Monoclinic FrRb2I2Br from first principles

This crystal was built from FrRb2Br3 (P-3m1; itself a constructed crystal) by replacing 66.7% of the Br by I in an ordered pattern.

The geometry is from r2SCAN (our DFT code, 500 eV cutoff) under symmetry constraints. Single-point runs followed with the hybrid HSE06 (VASP). Values from PBEsol (our DFT code) follow a separate relaxation.

Computing times, on virtual CPUs of a shared AMD EPYC server
Method | k-points | One run
r2SCAN (our DFT code) | 5×5×5 | 5.2 min on 2 CPUs
PBEsol (our DFT code) | 5×5×5 | 2.3 min on 2 CPUs
r2SCAN+SOC (our DFT code) | 5×5×5 | 2.7 min on 8 CPUs
HSE06 (VASP) | 3×3×3 | not given
DD-RSH-CAM+SOC (our DFT code) | 3×3×3 | 11 min on 16 CPUs
One run is the wall time to compute the 12-atom cell from scratch, at fixed geometry with those k-points, plus any analysis of its bands, orbitals and charges, which differs between methods. One run of DD-RSH-CAM+SOC (our DFT code) leaves out the run for its permittivity.

Spin-orbit coupling is left out of the properties listed below, though the crystal holds I. The formation energy's elemental references include the Br2 molecule and the I2 molecule.

The crystal is monoclinic (Cm). Its primitive cell in extended XYZ format, in Å:
12
Lattice="-5.2267 0 0 0 9.0636 0.0021 2.6134 -4.5348 -12.9265" pbc="T T T"
I -2.613 4.551 -6.444
I -2.613 7.595 -2.255
I 0 2.977 -2.527
I -2.613 1.493 -10.553
Br 0 -0.031 -6.553
Br 0 -3.001 -10.437
Rb -2.613 -1.52 -8.509
Rb 0 3.026 -8.495
Rb 0 6.18 -4.428
Rb -2.613 1.366 -4.608
Fr -2.613 -4.375 -12.736
Fr -2.613 4.382 -0.002

Method | Band gap (eV) | Formation energy (eV/atom) | Volume per atom (Å³) | Bulk modulus (GPa)
r2SCAN | 4.22 | −1.906 | 51.03 | n/a
HSE06 | 4.65 | n/a | n/a | n/a
PBEsol | 3.64 | −1.696 | 48.69 | 11

In r2SCAN the gap is direct in this ordered cell; the valence edge is mainly I p. The hybrid DD-RSH-CAM+SOC in our DFT code disagrees on the band gap, giving 6.10 eV.

At 0 K, r2SCAN finds a vibration that is very soft or unstable. Its r2SCAN energy of mixing from FrRb2Br3 and FrRb2I3 in the P-3m1 structure is +8 meV/atom.